Relaxed crystal structures

Sn(OH)F3 (P21/m), relaxed in r2SCAN+rVV10:
{"group": "P2_1/m", "cell": {"a": 5.065, "b": 5.863, "c": 5.191, "beta": 111.7}, "sites": [["Sn", "2e", 0.2384, 0.25, 0.2635], ["O", "2e", 0.006, 0.25, 0.4826], ["H", "2e", 0.1399, 0.25, 0.6736], ["F", "2a", 0, 0, 0], ["F", "2d", 0.5, 0, 0.5], ["F", "2e", 0.4429, 0.25, 0.0195]]}

SnF2·H2O (Cm), relaxed in r2SCAN+rVV10:
{"group": "Cm", "cell": {"a": 8.181, "b": 4.218, "c": 6.013, "beta": 131.51}, "sites": [["Sn", "2a", 0, 0, 0], ["O", "2a", 0.0171, 0, 0.6491], ["H", "4b", 0.4511, 0.3102, 0.5197], ["F", "2a", 0.3423, 0, 0.317], ["F", "2a", 0.5714, 0, 0.9788]]}

MgSn2F10·2H2O (P-1), relaxed in r2SCAN+rVV10:
{"group": "P-1", "cell": {"a": 4.936, "b": 5.181, "c": 9.64, "alpha": 101.39, "beta": 89.72, "gamma": 121.42}, "sites": [["Mg", "1a", 0, 0, 0], ["Sn", "2i", 0.3818, 0.776, 0.2456], ["F", "2i", 0.3352, 0.3985, 0.1236], ["F", "2i", 0.6952, 1.0265, 0.1255], ["F", "2i", 0.0529, 0.7557, 0.1205], ["F", "2i", 0.0737, 0.5488, 0.369], ["F", "2i", 0.7225, 0.8362, 0.378], ["O", "2i", 0.4556, 0.1932, 0.3684], ["H", "2i", 0.6856, 0.3578, 0.3824], ["H", "2i", 0.3725, 0.1793, 0.4625]]}

ScSnF5·H2O (Cm), relaxed in r2SCAN+rVV10:
{"group": "Cm", "cell": {"a": 17.15, "b": 4.021, "c": 4.045, "beta": 99.09}, "sites": [["Sc", "2a", 0, 0, 0], ["Sn", "2a", 0.2214, 0, 0.483], ["O", "2a", 0.8748, 0, 0.9636], ["H", "4b", 0.3533, 0.3062, 0.071], ["F", "2a", 0.0037, 0, 0.5066], ["F", "2a", 0.1171, 0, 0.0952], ["F", "2a", 0.3237, 0, 0.2565], ["F", "2a", 0.4906, 0, 0.9942], ["F", "2a", 0.7208, 0, 0.2615]]}

BeSnF4 (R3), relaxed in r2SCAN+rVV10:
{"group": "R3", "cell": {"a": 4.825, "c": 12.909}, "sites": [["Be", "3a", 0, 0, 0.039], ["F", "3a", 0, 0, 0.1561], ["Sn", "3a", 0, 0, 0.55], ["F", "9b", 0.3179, 0.0384, -0.0053]]}

BeSnF4 (Cm), relaxed in r2SCAN+rVV10:
{"group": "Cm", "cell": {"a": 6.852, "b": 6.927, "c": 4.616, "beta": 130.66}, "sites": [["Be", "2a", 0, 0, 0], ["Sn", "2a", 0.4665, 0, 0.0089], ["F", "2a", 0.0674, 0, 0.7353], ["F", "2a", 0.2781, 0, 0.4099], ["F", "4b", 0.3448, 0.3192, 0.9266]]}

SnGeF6 (P312), relaxed in r2SCAN+rVV10:
{"group": "P312", "cell": {"a": 5.115, "c": 5.086}, "sites": [["Sn", "1a", 0, 0, 0], ["Ge", "1d", "1/3", "2/3", 0.5], ["F", "6l", 0.003, 0.3137, 0.2295]]}

SnClF2 (Cm), relaxed in r2SCAN+rVV10:
{"group": "Cm", "cell": {"a": 7.038, "b": 7.306, "c": 6.098, "beta": 106.48}, "sites": [["Sn", "2a", 0, 0, 0], ["Sn", "2a", 0.4248, 0, 0.6668], ["Cl", "4b", 0.0823, 0.2318, 0.2807], ["F", "2a", 0.2672, 0, 0.926], ["F", "2a", 0.7021, 0, 0.9491], ["F", "4b", 0.4327, 0.3091, 0.755]]}

SnGeF6 (P1), relaxed in r2SCAN+rVV10:
{"group": "P1", "cell": {"a": 4.701, "b": 4.781, "c": 4.737, "alpha": 78.76, "beta": 82.45, "gamma": 97.68}, "sites": [["Ge", "1a", 0, 0, 0], ["Sn", "1a", 0.5066, 0.5796, 0.5808], ["F", "1a", 0.6855, 0.0466, 0.2326], ["F", "1a", 0.0813, 0.7659, 0.3118], ["F", "1a", 0.2333, 0.3102, 1.0503], ["F", "1a", 0.7822, 0.685, 0.9174], ["F", "1a", 0.9155, 0.2211, 0.686], ["F", "1a", 0.3158, 0.9193, 0.7748]]}

ZnSnClF3 (R3m), relaxed in r2SCAN+rVV10:
{"group": "R3m", "cell": {"a": 5.763, "c": 13.726}, "sites": [["Zn", "3a", 0, 0, 0], ["Sn", "3a", 0, 0, 0.4875], ["Cl", "3a", 0, 0, 0.8411], ["F", "9b", 0.1753, 0.8247, 0.0557]]}

PbSnCl2F4 (Cm), relaxed in r2SCAN+rVV10:
{"group": "Cm", "cell": {"a": 7.171, "b": 7.473, "c": 5.933, "beta": 106.8}, "sites": [["Sn", "2a", 0, 0, 0], ["Pb", "2a", 0.4237, 0, 0.6453], ["Cl", "4b", 0.0956, 0.2257, 0.2971], ["F", "2a", 0.2625, 0, 0.9378], ["F", "2a", 0.716, 0, 0.9693], ["F", "4b", 0.4302, 0.3138, 0.7518]]}

Sn2ClF5 (P1), relaxed in optB86b-vdW:
{"group": "P1", "cell": {"a": 5.016, "b": 5.043, "c": 5.704, "alpha": 91.74, "beta": 105.18, "gamma": 93.75}, "sites": [["Sn", "1a", 0, 0, 0], ["Sn", "1a", 0.4108, 0.5167, 0.6411], ["Cl", "1a", 0.8871, 0.2391, 0.3232], ["F", "1a", 0.298, 0.8395, 0.2331], ["F", "1a", 0.2417, 0.3081, 0.9239], ["F", "1a", 0.7201, 0.6866, 0.9865], ["F", "1a", 0.6783, 0.1326, 0.7522], ["F", "1a", 0.0979, 0.7944, 0.7257]]}

Sn2ClF5 (P1), relaxed in r2SCAN+rVV10:
{"group": "P1", "cell": {"a": 4.929, "b": 4.944, "c": 5.692, "alpha": 92.57, "beta": 103.32, "gamma": 94.24}, "sites": [["Sn", "1a", 0, 0, 0], ["Sn", "1a", 0.4206, 0.5126, 0.6426], ["Cl", "1a", 0.8809, 0.238, 0.3258], ["F", "1a", 0.2979, 0.8457, 0.222], ["F", "1a", 0.2349, 0.317, 0.9164], ["F", "1a", 0.7227, 0.675, 0.9804], ["F", "1a", 0.6772, 0.125, 0.7629], ["F", "1a", 0.1117, 0.7985, 0.7266]]}

SnGeCl2F4 (Cm), relaxed in optB86b-vdW:
{"group": "Cm", "cell": {"a": 7.057, "b": 7.341, "c": 5.704, "beta": 108.33}, "sites": [["Ge", "2a", 0, 0, 0], ["Sn", "2a", 0.4143, 0, 0.6651], ["Cl", "4b", 0.098, 0.2176, 0.2944], ["F", "2a", 0.2577, 0, 0.9523], ["F", "2a", 0.7381, 0, 0.9898], ["F", "4b", 0.4343, 0.3238, 0.7601]]}

HfSnCl2F4 (Cm), relaxed in optB86b-vdW:
{"group": "Cm", "cell": {"a": 7.189, "b": 7.565, "c": 5.951, "beta": 106.22}, "sites": [["Hf", "2a", 0, 0, 0], ["Sn", "2a", 0.4176, 0, 0.6426], ["Cl", "4b", 0.1054, 0.2199, 0.3173], ["F", "2a", 0.2614, 0, 0.9234], ["F", "2a", 0.7169, 0, 0.9654], ["F", "4b", 0.4415, 0.2995, 0.7733]]}

ThSnO2F2 (P4mm), relaxed in optB86b-vdW:
{"group": "P4mm", "cell": {"a": 3.964, "c": 6.417}, "sites": [["Th", "1a", 0, 0, 0], ["Sn", "1b", 0.5, 0.5, 0.3923], ["O", "2c", 0.5, 0, 0.2052], ["F", "2c", 0.5, 0, 0.7907]]}

BeSnF4 (P3), relaxed in r2SCAN+rVV10:
{"group": "P3", "cell": {"a": 4.714, "c": 4.487}, "sites": [["Be", "1a", 0, 0, 0.127], ["F", "1a", 0, 0, 0.4647], ["Sn", "1c", "2/3", "1/3", 0.6838], ["F", "3d", 0.317, 0.0139, 0.003]]}

ZnSnBrF3 (R3m), relaxed in r2SCAN+rVV10:
{"group": "R3m", "cell": {"a": 5.815, "c": 14.391}, "sites": [["Zn", "3a", 0, 0, 0], ["Sn", "3a", 0, 0, 0.4788], ["Br", "3a", 0, 0, 0.8386], ["F", "9b", 0.1752, 0.8248, 0.0513]]}

ZnSnBrF3 (R3m), relaxed in optB86b-vdW:
{"group": "R3m", "cell": {"a": 5.872, "c": 14.858}, "sites": [["Zn", "3a", 0, 0, 0], ["Sn", "3a", 0, 0, 0.4772], ["Br", "3a", 0, 0, 0.8429], ["F", "9b", 0.1743, 0.8257, 0.0516]]}

Sn2(OH)Cl2F3 (P1), relaxed in r2SCAN+rVV10:
{"group": "P1", "cell": {"a": 5.169, "b": 5.102, "c": 6.074, "alpha": 101.07, "beta": 100.57, "gamma": 93.17}, "sites": [["Sn", "1a", 0, 0, 0], ["Sn", "1a", 0.4505, 0.4254, 0.6858], ["Cl", "1a", 0.8474, 0.3071, 0.2829], ["Cl", "1a", 0.2945, 0.8532, 0.2889], ["F", "1a", 0.2884, 0.2599, 0.9379], ["F", "1a", 0.703, 0.7033, 0.9702], ["F", "1a", 0.1171, 0.7329, 0.7621], ["O", "1a", 0.7541, 0.1243, 0.7459], ["H", "1a", 0.8086, 0.0721, 0.6]]}

Sn2(OH)Cl2F3 (P1), relaxed in r2SCAN+rVV10:
{"group": "P1", "cell": {"a": 5.044, "b": 5.095, "c": 6.258, "alpha": 101.27, "beta": 100.82, "gamma": 93.09}, "sites": [["Sn", "1a", 0, 0, 0], ["Sn", "1a", 0.4237, 0.4105, 0.6814], ["Cl", "1a", 0.8429, 0.2884, 0.2863], ["Cl", "1a", 0.3021, 0.8344, 0.2774], ["O", "1a", 0.2637, 0.2928, 0.9492], ["H", "1a", 0.2912, 0.45, 0.0725], ["F", "1a", 0.7161, 0.6802, 0.9507], ["F", "1a", 0.7232, 0.1014, 0.7618], ["F", "1a", 0.1438, 0.7617, 0.7628]]}

Sn2(OH)Cl2F3 (C2/m), relaxed in r2SCAN+rVV10:
{"group": "C2/m", "cell": {"a": 5.695, "b": 16.631, "c": 6.863, "beta": 102.3}, "sites": [["Sn", "4g", 0, 0.099, 0], ["Sn", "4h", 0, 0.3898, 0.5], ["O", "4i", 0.0796, 0, 0.8473], ["H", "4i", 0.1714, 0, 0.7423], ["Cl", "8j", 0.1157, 0.1862, 0.7643], ["F", "4i", 0.3012, 0, 0.5468], ["F", "8j", 0.1638, 0.4093, 0.8303]]}
